Relaxed structures from a DFT study of interstitial O in amorphous In-Ga-Zn oxide (In:Ga:Zn = 10:1:1)

They can include metastable forms and reference structures, such as a clean host or a free molecule. Learned potentials proposed many of the starting structures, and made any amorphous part.

A periodic cell (Ga6In60O105Zn6), relaxed in r2SCAN:
177
Lattice="13.4252 0 0 0 13.4252 0 0 0 13.4252" pbc="T T T"
O 11.552 12.554 0.055
O 5.799 0.404 0.215
O 2.084 0.623 0.309
In 10.486 3.317 0.29
O 12.514 3.724 0.526
In 8.926 6.056 0.591
In 0.537 2.136 0.699
O 0.856 6.116 0.823
O 3.338 9.387 0.806
O 10.047 1.389 0.953
O 10.868 6.877 0.951
In 2.614 7.277 1.008
In 3.905 13.362 1.156
In 6.284 2.356 1.302
O 0.938 11.003 1.334
O 10.396 9.996 1.374
In 7.169 12.688 1.444
In 3.099 3.699 1.585
O 9.19 4.234 1.635
O 3.816 5.597 1.557
In 5.835 5.919 1.743
In 12.415 10.402 1.67
O 4.242 2.048 1.753
In 5.365 9.892 1.823
In 11.304 0.144 1.994
In 13.112 4.974 2.081
O 5.332 12.036 2.293
O 13.251 1.078 2.416
O 1.232 3.482 2.417
O 7.792 6.46 2.459
O 8.988 12.495 2.513
O 7.119 1.066 2.643
O 5.441 7.806 2.611
In 2.368 10.143 2.63
O 6.228 4.038 2.662
O 7.275 9.851 2.753
O 2.79 12.375 2.842
In 10.917 7.433 2.931
O 2.181 7.942 2.93
O 12.267 12.035 3.032
O 12.351 8.917 3.11
In 9.288 10.514 3.058
Ga 7.343 8.079 3.261
In 0.856 12.869 3.412
In 8.392 4.62 3.529
O 11.96 3.598 3.627
O 12.758 6.405 3.598
O 9.283 8.489 3.716
O 4.189 9.912 3.695
In 8.622 0.71 3.927
O 10.701 0.742 4.073
In 0.34 2.591 4.203
Zn 5.157 3.98 4.343
O 9.958 5.89 4.256
In 3.851 7.839 4.287
O 1.179 10.158 4.29
In 0.45 8.171 4.353
In 4.337 11.98 4.368
O 1.693 1.092 4.668
O 8.878 2.829 4.817
O 4.34 5.808 4.843
Zn 10.881 2.512 4.912
O 10.137 11.03 4.903
O 4.729 0.574 5.146
In 11.921 5.211 5.058
O 7.034 7.635 5.076
In 11.502 12.515 5.121
O 3.581 3.298 5.239
O 6.855 4.616 5.242
O 0.58 4.417 5.266
O 0.088 12.411 5.402
Ga 3.225 1.526 5.626
O 2.022 7.294 5.571
In 2.442 5.109 5.718
In 9.088 7.752 5.661
O 8.19 13.169 5.711
O 5.726 11.356 5.887
O 12.582 1.634 6.021
O 2.874 11.89 5.99
Ga 7.907 3.494 6.31
In 5.85 6.249 6.334
O 4.561 8.155 6.308
In 1.142 10.664 6.289
In 6.332 0.163 6.417
O 10.878 7.071 6.404
O 13.222 8.951 6.382
In 6.315 9.374 6.448
O 11.085 4.016 6.521
O 8.37 9.48 6.62
In 9.046 11.403 6.637
In 0.618 0.286 6.956
O 6.98 2.154 7.189
O 2.455 1.194 7.369
O 8.593 4.827 7.395
O 10.858 12.372 7.375
Ga 11.986 8.188 7.452
In 2.739 7.835 7.578
In 4.029 11.309 7.605
In 12.128 2.733 7.78
O 2.529 5.677 7.765
O 6.837 7.47 7.83
In 10.522 5.54 7.939
O 2.391 9.854 7.939
O 0.352 11.829 7.99
O 5.723 4.922 8.103
O 5.35 13.021 8.125
O 0.309 3.951 8.218
O 10.864 9.434 8.262
O 5.66 10.149 8.376
Zn 11.977 11.085 8.394
O 12.287 6.711 8.537
O 8.292 12.004 8.516
O 3.874 2.903 8.727
O 0.065 1.339 8.887
O 10.652 1.739 8.948
In 1.782 2.692 8.933
In 6.009 2.897 8.908
In 7.572 5.818 8.968
In 9.74 13.298 9.105
In 0.641 5.747 9.157
Zn 6.522 11.754 9.185
In 3.932 0.615 9.312
In 3.943 5.137 9.305
O 4.109 7.317 9.259
O 3.169 12.105 9.425
O 9.462 6.713 9.46
O 10.958 4.275 9.605
O 1.35 7.682 9.568
In 5.93 8.437 9.565
In 1.408 11.051 9.697
In 9.734 8.836 9.918
O 7.628 3.862 10.039
O 12.802 10.306 10.073
O 5.628 1.38 10.286
In 9.465 2.93 10.377
O 2.036 4.479 10.377
In 12.249 1.315 10.576
O 7.728 9.148 10.568
O 8.656 0.896 10.74
O 2.562 1.432 10.732
O 6.517 6.512 10.659
O 11.181 12.915 10.658
In 3.076 8.101 10.908
O 4.737 4.188 11.037
In 11.017 5.829 11.013
In 13.249 8.394 11.012
O 6.353 11.9 11.097
O 13.151 6.083 11.205
O 11.16 7.894 11.24
O 4.756 9.336 11.174
O 1.691 9.581 11.364
Zn 3.256 3.111 11.542
O 10.01 10.331 11.592
O 0.895 12.165 11.592
In 6.803 0.638 11.804
O 10.784 2.216 11.844
In 6.592 4.471 11.835
In 12.069 11.348 11.824
Ga 1.596 0.408 11.973
Zn 7.357 7.537 11.965
O 0.122 1.52 12.121
In 8.003 10.707 12.091
Ga 5.062 10.918 12.079
O 9.707 4.851 12.314
In 1.244 5.255 12.371
O 2.737 6.774 12.403
In 9.999 0.274 12.544
O 7.07 2.691 12.824
O 3.713 11.917 12.825
O 12.608 9.57 12.93
In 1.969 10.801 13.005
O 8.243 12.641 12.978
O 2.151 3.491 13.122
O 8.614 8.045 13.191
In 10.602 8.708 13.167
O 6.833 5.86 13.336
O 6.327 10.44 13.404

A periodic cell (Ga6In60O105Zn6), relaxed in r2SCAN:
177
Lattice="13.4252 0 0 0 13.4252 0 0 0 13.4252" pbc="T T T"
O 6.344 10.483 0.02
O 5.776 0.379 0.216
O 11.561 12.365 0.172
O 2.07 0.609 0.297
In 10.492 3.318 0.302
O 12.524 3.732 0.495
In 8.888 6.03 0.6
In 0.521 2.116 0.714
O 0.847 6.136 0.817
O 3.396 9.359 0.839
O 10.854 6.845 0.916
O 10.144 1.363 0.965
In 2.622 7.275 1.006
In 3.88 13.357 1.154
In 6.254 2.361 1.324
O 0.955 10.801 1.258
O 10.39 9.825 1.39
In 12.357 10.48 1.4
In 7.143 12.659 1.433
In 3.105 3.692 1.551
O 9.087 4.17 1.576
O 3.803 5.598 1.563
O 4.212 2.023 1.752
In 5.822 5.892 1.813
In 5.344 9.872 1.851
In 11.323 0.121 2.125
In 13.133 4.949 2.067
O 5.296 12.034 2.31
O 13.271 1.049 2.43
O 1.252 3.458 2.402
O 7.774 6.429 2.517
O 8.992 12.433 2.478
O 7.136 1.045 2.586
O 6.167 4.007 2.709
O 5.439 7.778 2.712
In 2.349 10.171 2.656
O 7.232 9.813 2.781
In 10.909 7.438 2.893
O 2.21 7.951 2.945
O 12.363 11.902 2.938
O 2.729 12.367 2.854
In 9.222 10.476 2.985
O 12.274 9.054 3.249
Ga 7.336 8.043 3.349
In 8.469 4.617 3.542
O 12.795 6.463 3.522
In 0.834 12.934 3.518
O 12.039 3.578 3.578
O 9.258 8.45 3.677
O 4.147 9.935 3.731
In 8.686 0.782 3.825
O 10.694 0.767 4.001
O 10.148 5.777 4.017
In 0.398 2.638 4.236
In 3.88 7.863 4.332
In 0.525 8.068 4.284
O 1.073 10.138 4.315
Zn 5.162 3.974 4.426
In 4.362 12.036 4.367
O 1.66 1.085 4.745
In 12.18 10.691 4.663
O 8.913 2.872 4.832
Zn 10.957 2.424 4.893
O 4.362 5.832 4.91
In 11.949 5.192 4.972
O 10.137 10.628 4.998
O 4.733 0.591 5.218
O 0.634 4.531 5.168
O 6.888 4.678 5.25
O 7.127 7.854 5.21
O 3.568 3.28 5.307
O 13.391 12.295 5.399
O 8.109 13.141 5.473
O 2.001 7.361 5.63
Ga 3.208 1.494 5.726
In 2.484 5.114 5.76
In 9.204 8.482 5.759
O 5.671 11.398 5.93
O 2.89 11.914 5.964
O 12.604 1.832 6.053
O 12.961 9.223 6.227
Ga 7.916 3.507 6.31
In 5.949 6.323 6.348
O 10.723 7.233 6.328
In 1.236 10.721 6.347
O 4.576 8.179 6.35
In 6.399 0.148 6.495
O 11.081 4.131 6.497
In 6.285 9.476 6.526
In 9.167 11.729 6.575
In 0.373 0.298 6.922
O 8.284 9.875 6.921
O 6.962 2.175 7.169
O 2.316 1.146 7.397
Ga 11.932 8.228 7.383
O 8.564 4.762 7.484
In 2.791 7.846 7.62
In 4.012 11.379 7.624
In 12.032 2.856 7.841
In 10.448 5.641 7.842
O 2.537 5.702 7.779
O 10.752 12.387 7.755
O 6.858 7.528 7.896
O 2.38 9.866 7.946
O 0.333 11.851 8.008
O 0.316 3.986 8.142
O 5.705 4.943 8.108
O 5.23 13.094 8.12
O 7.982 12.566 8.225
O 12.323 6.72 8.341
O 10.835 9.425 8.26
O 5.605 10.21 8.452
Zn 11.948 11.093 8.451
O 3.834 2.895 8.715
O 13.383 1.39 8.896
In 1.721 2.678 8.887
In 5.988 2.89 8.889
O 10.582 1.798 8.999
In 7.538 5.818 9.003
In 0.628 5.757 9.116
Zn 6.485 11.855 9.171
In 9.604 13.377 9.217
In 3.863 0.641 9.344
In 3.924 5.126 9.307
O 4.117 7.326 9.286
O 9.439 6.724 9.438
O 10.951 4.33 9.53
O 1.343 7.686 9.544
O 3.157 12.099 9.482
In 5.925 8.473 9.597
In 1.39 11.075 9.711
In 9.686 8.832 9.89
O 7.569 3.871 10.077
O 12.799 10.298 10.064
O 5.581 1.401 10.3
In 9.436 3.008 10.413
O 1.983 4.475 10.364
In 12.185 1.361 10.588
O 7.713 9.163 10.596
O 2.471 1.439 10.733
O 6.484 6.516 10.693
O 8.616 0.959 10.831
O 11.1 12.97 10.796
In 3.079 8.094 10.921
In 10.989 5.826 10.981
In 13.242 8.383 10.983
O 4.668 4.208 11.058
O 6.373 11.907 11.094
O 13.127 6.097 11.162
O 11.14 7.886 11.174
O 4.767 9.317 11.244
O 1.687 9.566 11.343
Zn 3.192 3.112 11.52
O 9.998 10.321 11.569
O 0.871 12.133 11.611
In 6.767 0.679 11.824
In 12.045 11.345 11.783
O 10.752 2.26 11.865
In 6.519 4.489 11.858
Ga 1.537 0.393 11.979
Zn 7.287 7.54 12.013
In 8.008 10.72 12.107
Ga 5.093 10.929 12.091
O 0.034 1.446 12.175
O 9.683 4.852 12.283
In 1.207 5.26 12.357
O 2.711 6.77 12.401
In 10.026 0.253 12.62
O 6.985 2.712 12.84
O 3.732 11.914 12.826
O 12.558 9.517 12.851
In 2.029 10.766 12.974
O 8.257 12.636 12.996
O 2.11 3.492 13.113
In 10.563 8.638 13.104
O 8.573 8.024 13.212
O 6.784 5.866 13.379

A periodic cell (Ga6In60O106Zn6), relaxed in r2SCAN:
178
Lattice="13.4252 0 0 0 13.4252 0 0 0 13.4252" pbc="T T T"
O 6.32 10.474 0
O 5.776 0.404 0.223
O 11.547 12.333 0.164
O 2.048 0.629 0.336
In 10.47 3.318 0.295
O 12.498 3.794 0.469
In 8.923 6.035 0.624
In 0.513 2.205 0.696
O 0.844 6.2 0.831
O 10.132 1.366 0.946
O 3.402 9.384 0.852
O 10.888 6.851 0.996
In 2.635 7.313 1.015
In 3.884 13.382 1.144
In 6.266 2.38 1.341
O 0.967 10.727 1.267
In 12.355 10.528 1.386
In 7.147 12.695 1.441
O 10.428 9.744 1.502
In 3.088 3.725 1.6
O 9.134 4.197 1.637
O 3.809 5.622 1.558
O 4.216 2.062 1.746
In 5.826 5.921 1.803
In 5.327 9.901 1.838
In 13.043 5.046 2.04
In 11.335 0.175 2.119
O 5.308 12.058 2.305
O 13.242 1.186 2.406
O 1.209 3.583 2.403
O 9.003 12.478 2.429
O 7.782 6.474 2.496
O 7.13 1.065 2.617
O 6.193 4.044 2.712
O 5.431 7.814 2.677
O 7.233 9.851 2.749
In 2.324 10.193 2.721
O 12.505 12.016 2.849
O 2.75 12.378 2.845
In 10.881 7.599 2.922
O 2.218 7.977 2.954
In 9.211 10.539 3.044
Ga 7.327 8.088 3.309
O 12.318 9.134 3.343
In 0.906 13.122 3.44
O 12.705 6.518 3.537
O 11.98 3.685 3.594
In 8.443 4.653 3.566
O 4.155 9.965 3.744
In 8.7 0.775 3.84
O 9.229 8.535 3.791
O 10.711 0.83 3.984
In 0.372 2.76 4.239
O 10.013 5.946 4.163
In 3.901 7.885 4.338
In 0.543 8.033 4.295
Zn 5.171 4.002 4.415
O 1.108 10.081 4.447
In 4.417 12.072 4.355
O 1.76 1.265 4.588
In 12.249 10.89 4.596
O 8.891 2.887 4.825
O 10.236 11.004 4.816
Zn 10.944 2.475 4.897
O 4.364 5.852 4.89
In 11.855 5.27 5.013
O 7.024 7.743 5.144
O 4.778 0.638 5.197
O 0.581 4.633 5.207
O 3.605 3.336 5.341
O 6.877 4.678 5.281
O 0.117 12.445 5.327
O 8.145 13.159 5.507
O 2.064 7.336 5.609
Ga 3.238 1.538 5.692
In 2.477 5.134 5.765
In 9.039 7.997 5.793
O 5.724 11.411 5.921
O 12.649 1.865 6.024
O 3.013 12.024 5.991
Ga 7.889 3.472 6.305
In 5.877 6.299 6.38
O 4.591 8.204 6.371
In 1.342 10.904 6.354
In 6.416 0.139 6.487
O 11.054 4.062 6.498
O 10.674 7.031 6.507
O 13.104 8.55 6.473
In 6.33 9.478 6.484
O 12.75 9.992 6.539
In 9.218 11.649 6.518
O 8.373 9.746 6.647
In 0.384 0.356 6.942
O 6.955 2.15 7.19
O 2.314 1.207 7.34
O 8.516 4.684 7.534
In 2.758 7.867 7.609
Ga 11.77 8.009 7.656
In 4.086 11.377 7.651
O 10.814 12.297 7.716
In 12.065 2.823 7.835
O 2.544 5.704 7.796
O 6.925 7.5 7.864
O 2.413 9.906 7.931
In 10.398 5.442 7.966
O 5.685 4.939 8.135
O 0.429 11.976 8.053
O 0.329 3.982 8.154
O 8.063 12.424 8.213
O 5.29 13.104 8.154
Zn 12.034 10.99 8.347
O 10.781 9.33 8.383
O 5.689 10.194 8.424
O 12.198 6.546 8.63
O 3.851 2.868 8.759
O 13.401 1.411 8.919
In 1.748 2.675 8.886
In 5.991 2.876 8.9
O 10.594 1.736 8.958
In 7.513 5.795 9.037
In 0.656 5.731 9.163
Zn 6.546 11.84 9.183
In 9.672 13.285 9.176
In 3.923 5.133 9.342
O 4.117 7.338 9.265
In 3.904 0.623 9.402
O 9.416 6.635 9.531
O 1.333 7.689 9.522
O 3.229 12.077 9.519
O 10.956 4.206 9.628
In 5.93 8.459 9.582
In 1.422 11.101 9.725
In 9.651 8.757 10.004
O 12.835 10.283 10.031
O 7.559 3.847 10.104
O 5.589 1.424 10.354
In 9.4 2.904 10.383
O 2.005 4.47 10.383
In 12.181 1.371 10.593
O 7.685 9.146 10.63
O 6.448 6.527 10.699
O 8.614 0.887 10.769
O 2.477 1.421 10.761
O 11.12 12.96 10.799
In 3.08 8.101 10.906
In 11.037 5.785 11.008
In 13.249 8.379 10.998
O 4.662 4.217 11.101
O 6.377 11.911 11.093
O 13.168 6.102 11.216
O 11.154 7.852 11.235
O 4.75 9.344 11.2
O 1.689 9.564 11.351
Zn 3.195 3.096 11.54
O 9.987 10.299 11.623
O 0.878 12.129 11.634
In 12.056 11.33 11.75
In 6.795 0.663 11.835
O 10.718 2.224 11.864
In 6.522 4.461 11.885
Ga 1.525 0.393 12.015
Zn 7.271 7.515 12.045
In 7.994 10.715 12.125
Ga 5.078 10.94 12.069
O 0.026 1.459 12.184
O 9.715 4.873 12.343
In 1.241 5.284 12.4
O 2.741 6.79 12.408
In 10.033 0.226 12.617
O 3.728 11.934 12.822
O 7.051 2.702 12.867
O 12.557 9.534 12.852
In 2.05 10.747 12.995
O 8.245 12.644 12.99
O 2.118 3.507 13.137
In 10.584 8.632 13.147
O 8.597 8.008 13.21
O 6.804 5.86 13.378

A periodic cell (Ga6In60O106Zn6), relaxed in HSE06:
178
Lattice="13.4252 0 0 0 13.4252 0 0 0 13.4252" pbc="T T T"
O 5.775 0.385 0.221
O 11.548 12.338 0.156
O 2.069 0.641 0.311
In 10.487 3.315 0.304
O 12.5 3.777 0.513
In 8.94 6.025 0.635
In 0.53 2.209 0.679
O 0.877 6.197 0.818
O 10.156 1.358 0.934
O 3.423 9.372 0.868
O 10.882 6.878 1.03
In 2.663 7.309 1.019
In 3.883 13.375 1.131
O 0.968 10.661 1.254
In 6.248 2.379 1.357
In 12.357 10.532 1.373
In 7.132 12.701 1.443
O 3.832 5.612 1.528
O 10.436 9.778 1.495
In 3.099 3.727 1.562
O 9.146 4.191 1.639
O 4.206 2.06 1.71
In 5.846 5.906 1.81
In 5.344 9.888 1.85
In 13.098 5.044 2.031
In 11.375 0.186 2.091
O 5.301 12.047 2.301
O 13.269 1.151 2.359
O 1.236 3.577 2.385
O 7.797 6.444 2.525
O 8.927 12.434 2.466
O 7.147 1.075 2.601
O 6.165 4.036 2.71
O 5.443 7.785 2.696
O 7.246 9.802 2.745
In 2.335 10.175 2.712
O 12.503 12.001 2.842
O 2.738 12.356 2.826
In 10.905 7.553 2.969
O 2.235 7.964 2.958
In 9.212 10.505 3.041
Ga 7.336 8.056 3.333
O 12.306 9.11 3.369
In 0.906 13.103 3.432
O 12.765 6.484 3.544
O 12.03 3.628 3.605
In 8.506 4.645 3.577
O 4.161 9.954 3.737
In 8.69 0.74 3.832
O 9.246 8.504 3.815
O 10.693 0.793 3.94
O 10.117 5.879 4.119
In 0.417 2.756 4.228
In 3.906 7.881 4.341
In 0.556 8.039 4.289
In 4.396 12.067 4.346
Zn 5.188 4.023 4.433
O 1.115 10.076 4.433
O 1.778 1.265 4.508
In 12.226 10.885 4.585
O 8.915 2.888 4.841
O 10.212 10.975 4.839
Zn 10.966 2.42 4.875
O 4.381 5.866 4.929
In 11.917 5.206 4.997
O 4.743 0.633 5.185
O 0.622 4.596 5.224
O 7.032 7.789 5.176
O 3.6 3.348 5.33
O 6.912 4.698 5.284
O 0.106 12.44 5.313
O 8.13 13.221 5.546
O 2.065 7.342 5.611
Ga 3.212 1.554 5.661
In 2.498 5.145 5.776
In 9.018 8.146 5.847
O 5.709 11.444 5.902
O 12.623 1.858 6.034
O 3.006 11.995 5.983
Ga 7.892 3.471 6.312
In 1.33 10.902 6.34
In 5.906 6.318 6.387
O 4.591 8.215 6.366
O 13.016 8.559 6.432
In 6.368 0.172 6.474
O 11.097 4.108 6.531
O 10.554 7.067 6.546
In 6.279 9.523 6.471
O 12.751 9.98 6.512
In 9.202 11.711 6.524
O 8.304 9.843 6.682
In 0.331 0.34 6.947
O 6.912 2.173 7.183
O 2.228 1.242 7.258
O 8.514 4.641 7.582
In 2.768 7.879 7.601
Ga 11.723 8.001 7.645
In 4.056 11.398 7.658
O 10.801 12.314 7.724
In 12.071 2.836 7.843
O 2.545 5.72 7.793
O 6.922 7.491 7.884
O 2.396 9.906 7.918
In 10.378 5.452 7.97
O 0.412 11.962 8.036
O 5.675 4.944 8.144
O 5.276 13.102 8.148
O 0.334 3.969 8.206
Zn 12.012 10.982 8.339
O 8.08 12.447 8.254
O 10.77 9.325 8.41
O 5.655 10.201 8.417
O 12.202 6.538 8.583
In 1.756 2.642 8.85
O 3.851 2.798 8.754
O 13.387 1.407 8.924
In 5.985 2.895 8.913
O 10.6 1.752 8.971
In 7.511 5.792 9.054
In 0.651 5.739 9.162
Zn 6.543 11.843 9.173
In 9.678 13.309 9.191
In 3.92 5.158 9.335
O 4.106 7.356 9.265
In 3.947 0.619 9.455
O 9.409 6.638 9.549
O 1.319 7.691 9.534
O 3.186 12.111 9.492
O 10.937 4.228 9.637
In 5.93 8.466 9.576
In 1.397 11.121 9.723
In 9.647 8.746 10.033
O 12.826 10.301 10.041
O 7.563 3.849 10.131
O 5.638 1.413 10.347
In 9.409 2.915 10.388
O 2.035 4.512 10.371
In 12.18 1.376 10.6
O 7.68 9.146 10.636
O 6.443 6.531 10.7
O 8.629 0.904 10.799
O 2.478 1.421 10.751
O 11.118 12.97 10.808
In 3.07 8.121 10.895
O 4.683 4.193 11.047
In 11.04 5.789 11.015
In 13.241 8.393 10.988
O 6.373 11.905 11.097
O 13.17 6.102 11.21
O 11.161 7.851 11.245
O 4.743 9.347 11.185
O 1.682 9.577 11.342
Zn 3.176 3.118 11.508
O 9.969 10.293 11.632
O 0.886 12.132 11.636
In 12.026 11.324 11.751
In 6.808 0.678 11.855
O 10.724 2.234 11.864
In 6.505 4.464 11.891
Ga 1.524 0.397 12.004
Zn 7.258 7.519 12.055
In 7.987 10.736 12.114
Ga 5.088 10.921 12.08
O 0.033 1.465 12.177
O 9.761 4.881 12.376
In 1.272 5.324 12.375
O 2.754 6.826 12.405
In 10.028 0.235 12.613
O 12.536 9.541 12.843
O 3.73 11.904 12.829
O 6.993 2.711 12.884
In 2.046 10.745 12.988
O 8.246 12.651 12.995
O 2.114 3.534 13.114
O 8.625 7.962 13.195
In 10.584 8.625 13.171
O 6.812 5.849 13.386
O 6.331 10.44 13.419

A periodic cell (Ga6In60O105Zn6), relaxed in HSE06:
177
Lattice="13.4252 0 0 0 13.4252 0 0 0 13.4252" pbc="T T T"
O 6.352 10.462 0.009
O 5.766 0.371 0.205
O 11.553 12.363 0.167
O 2.081 0.624 0.279
In 10.502 3.311 0.306
O 12.519 3.719 0.535
In 8.906 6.018 0.612
In 0.53 2.126 0.701
O 0.875 6.137 0.809
O 10.174 1.354 0.948
O 3.416 9.348 0.859
O 10.855 6.863 0.96
In 2.648 7.275 1.01
In 3.874 13.352 1.141
O 0.962 10.727 1.244
In 6.23 2.359 1.33
O 10.405 9.838 1.401
In 12.364 10.472 1.403
In 7.121 12.667 1.422
In 3.107 3.698 1.52
O 3.821 5.59 1.53
O 9.126 4.174 1.598
O 4.195 2.024 1.719
In 5.836 5.877 1.812
In 5.349 9.867 1.855
In 11.368 0.127 2.097
In 13.161 4.961 2.053
O 5.285 12.029 2.301
O 13.292 1.038 2.397
O 1.266 3.47 2.385
O 7.783 6.403 2.534
O 8.912 12.397 2.492
O 7.153 1.057 2.561
O 6.133 4 2.699
O 5.443 7.751 2.719
In 2.352 10.158 2.66
O 7.233 9.773 2.761
O 2.716 12.348 2.845
In 10.922 7.428 2.929
O 2.226 7.939 2.948
O 12.392 11.899 2.926
In 9.211 10.457 2.979
O 12.282 9.038 3.268
Ga 7.334 8.019 3.353
O 12.819 6.441 3.533
In 0.841 12.944 3.518
O 12.067 3.552 3.596
In 8.517 4.617 3.56
O 9.262 8.441 3.687
O 4.151 9.927 3.721
In 8.674 0.742 3.812
O 10.674 0.736 3.949
O 10.187 5.77 4.043
In 0.432 2.655 4.224
In 3.89 7.86 4.33
In 0.542 8.061 4.274
O 1.081 10.115 4.324
Zn 5.173 3.988 4.438
In 4.346 12.025 4.365
O 1.676 1.107 4.683
In 12.181 10.691 4.654
O 8.934 2.875 4.844
Zn 10.976 2.37 4.863
O 4.37 5.841 4.938
In 11.982 5.152 4.972
O 10.139 10.659 4.98
O 4.708 0.58 5.22
O 0.663 4.517 5.182
O 7.122 7.86 5.214
O 3.571 3.289 5.315
O 6.909 4.685 5.252
O 13.402 12.297 5.391
O 8.1 13.179 5.501
O 2.006 7.361 5.627
Ga 3.191 1.506 5.711
In 2.501 5.12 5.769
In 9.179 8.498 5.755
O 5.661 11.406 5.918
O 2.89 11.88 5.961
O 12.588 1.827 6.063
O 12.93 9.252 6.241
Ga 7.924 3.508 6.316
O 4.581 8.187 6.341
In 1.224 10.718 6.348
In 5.963 6.329 6.351
O 10.664 7.27 6.376
In 6.371 0.166 6.487
O 11.121 4.18 6.537
In 6.268 9.494 6.514
In 9.159 11.747 6.57
In 0.334 0.29 6.936
O 8.26 9.905 6.873
O 6.941 2.19 7.169
O 2.258 1.166 7.35
Ga 11.904 8.246 7.392
O 8.568 4.755 7.503
In 2.804 7.855 7.606
In 3.999 11.383 7.624
In 12.035 2.864 7.845
O 2.536 5.717 7.776
O 10.735 12.391 7.755
In 10.445 5.659 7.86
O 6.851 7.517 7.903
O 2.369 9.86 7.939
O 0.322 11.848 8.006
O 5.697 4.944 8.116
O 5.22 13.091 8.111
O 0.312 3.98 8.194
O 7.997 12.561 8.244
O 12.329 6.732 8.325
O 10.826 9.424 8.315
O 5.593 10.205 8.439
Zn 11.932 11.094 8.458
O 3.828 2.856 8.713
O 13.366 1.393 8.904
In 1.721 2.659 8.868
In 5.983 2.905 8.895
O 10.582 1.806 9
In 7.539 5.816 9.011
In 0.622 5.769 9.119
Zn 6.483 11.853 9.161
In 9.603 13.391 9.215
In 3.919 5.138 9.297
O 4.106 7.336 9.282
In 3.884 0.641 9.362
O 3.129 12.123 9.449
O 10.933 4.343 9.548
O 9.433 6.722 9.46
O 1.329 7.688 9.566
In 5.922 8.471 9.591
In 1.377 11.094 9.715
In 9.685 8.812 9.931
O 7.574 3.873 10.092
O 12.797 10.318 10.084
O 5.602 1.396 10.287
In 9.439 3.007 10.403
O 2.008 4.507 10.353
In 12.176 1.359 10.595
O 7.707 9.16 10.604
O 2.468 1.439 10.718
O 6.486 6.519 10.691
O 8.614 0.968 10.833
O 11.089 12.974 10.803
In 3.068 8.11 10.907
O 4.681 4.198 11.019
In 11 5.821 10.999
In 13.234 8.397 10.98
O 6.366 11.902 11.091
O 13.133 6.094 11.166
O 11.148 7.876 11.198
O 4.758 9.32 11.224
O 1.684 9.58 11.337
Zn 3.178 3.128 11.492
O 9.978 10.309 11.59
O 0.883 12.139 11.615
In 6.768 0.698 11.828
In 12.014 11.337 11.79
O 10.743 2.262 11.858
In 6.505 4.496 11.857
Ga 1.532 0.401 11.97
Zn 7.281 7.546 12.019
In 7.997 10.744 12.09
Ga 5.096 10.915 12.094
O 0.031 1.449 12.17
O 9.727 4.86 12.322
In 1.241 5.298 12.339
O 2.721 6.807 12.401
In 10.016 0.257 12.616
O 6.932 2.722 12.849
O 12.538 9.523 12.85
O 3.732 11.888 12.836
In 2.026 10.765 12.968
O 8.248 12.648 12.987
O 2.106 3.516 13.093
In 10.563 8.63 13.131
O 8.603 7.974 13.203
O 6.797 5.849 13.384
